Relaxed structures: KTa0.5Sb0.5O3/Sr0.5Pb0.5TiO3 on Sr0.5Pb0.5TiO3(001)

Each layer is strained to the substrate's lattice, and an alloy is one ordered cell. In a superlattice, the layers' middles were held while the interfaces relaxed.

Bulk KTa0.5Sb0.5O3, strained in its (001) plane, started from a⁻a⁻c⁻ tilts (KTa0.5Sb0.5O3), relaxed in r2SCAN:
{"group": "I4/mmm", "cell": {"a": 5.544, "c": 7.989}, "sites": [["K", "4d", 0, 0.5, 0.25], ["O", "4e", 0, 0, 0.2498], ["O", "8h", 0.2497, 0.2497, 0.5], ["Sb", "2b", 0, 0, 0.5], ["Ta", "2a", 0, 0, 0]]}

A superlattice of the two layers (11 K, 72 O, 6 Pb, 5 Sb, 7 Sr, 6 Ta and 13 Ti atoms), relaxed in r2SCAN:
120
Lattice="5.544 0 0 0 5.544 0 0.0005 0 47.451" pbc="T T T"
Ta 0 0 0.043
Ti 2.778 2.773 0.084
O 0.015 -0.001 2.013
K 2.774 0 1.982
K 0 2.772 1.973
O 2.759 2.771 1.999
Sb 0.001 0 4.009
O 1.384 1.384 3.999
O 4.161 1.384 3.989
Ta 2.771 2.772 3.991
O 1.384 4.159 3.999
O 4.161 4.16 3.989
K 2.773 0 5.993
O 5.542 0 5.997
K 0 2.772 5.993
O 2.774 2.772 5.997
Ta 0 0 7.989
O 1.388 1.388 7.989
O 4.156 1.388 7.989
Sb 2.772 2.772 7.989
O 1.388 4.156 7.989
O 4.157 4.156 7.989
O 0 0 9.985
K 2.772 0 9.986
K 0 2.772 9.986
O 2.772 2.772 9.988
Sb 0 0 11.984
O 1.385 1.384 11.984
O 4.16 1.384 11.983
Ta 2.772 2.772 11.984
O 1.385 4.16 11.984
O 4.16 4.16 11.983
O 0 0 13.982
K 2.772 0 13.981
K 0 2.772 13.981
O 2.772 2.772 13.979
Ta 0.001 0 15.971
O 1.386 1.387 15.974
O 4.158 1.387 15.978
Sb 2.772 2.772 15.978
O 1.386 4.157 15.974
O 4.158 4.157 15.978
O 0.007 0 17.98
K 2.772 0 17.964
K 0 2.772 17.977
O 2.765 2.772 17.966
Sb 0 0 19.969
O 1.403 1.365 20.003
O 4.141 1.365 19.982
Ta 2.774 2.772 19.985
O 1.404 4.18 20.003
O 4.142 4.177 19.981
O 2.79 2.773 21.929
O 5.516 5.543 21.937
K 0.001 2.771 22.049
Sr 2.779 5.543 22.099
O 1.419 1.357 23.923
O 1.419 4.188 23.925
Ti 0.012 5.543 23.944
O 4.13 1.361 23.979
Ti 2.77 2.77 23.962
O 4.131 4.183 23.981
Pb 5.539 2.772 25.847
O 0.06 0.003 25.885
Sr 2.772 0 25.897
O 2.711 2.77 25.894
O 4.138 1.367 27.798
O 4.144 4.171 27.794
Ti 5.541 0.001 27.855
O 1.398 1.372 27.915
Ti 2.78 2.773 27.859
O 1.404 4.177 27.911
Sr 2.773 0.001 29.809
Pb 0.013 2.773 29.796
O 2.87 2.775 29.811
O 5.443 5.54 29.811
O 1.401 1.372 31.685
O 1.403 4.175 31.69
Ti 0 0 31.77
Ti 2.772 2.772 31.77
O 4.142 1.369 31.85
O 4.144 4.172 31.856
O 0.117 0.004 33.73
Sr 2.772 0 33.73
O 2.657 2.768 33.73
Pb 5.539 2.771 33.73
O 4.142 1.369 35.61
O 4.144 4.172 35.605
Ti 0 0 35.69
Ti 2.772 2.772 35.69
O 1.401 1.372 35.776
O 1.403 4.175 35.77
Sr 2.773 0 37.651
Pb 0.006 2.773 37.651
O 2.888 2.776 37.651
O 5.428 5.54 37.651
O 1.394 1.374 39.533
O 1.408 4.182 39.538
Ti 5.539 0.001 39.587
Ti 2.773 2.772 39.625
O 4.14 1.36 39.678
O 4.154 4.168 39.682
O 0.091 0 41.567
Sr 2.772 -0.001 41.564
O 2.687 2.769 41.557
Pb 5.543 2.774 41.551
Ti 0.005 0.002 43.483
O 4.155 1.37 43.473
O 4.148 4.178 43.472
O 1.408 1.361 43.573
Ti 2.767 2.773 43.568
O 1.4 4.171 43.571
Pb 5.537 2.774 45.438
Sr 2.775 0 45.47
O 2.831 2.771 45.47
O 5.495 5.541 45.491
O 1.404 1.385 47.377
O 4.141 1.384 47.423
O 1.405 4.158 47.377
O 4.143 4.156 47.424
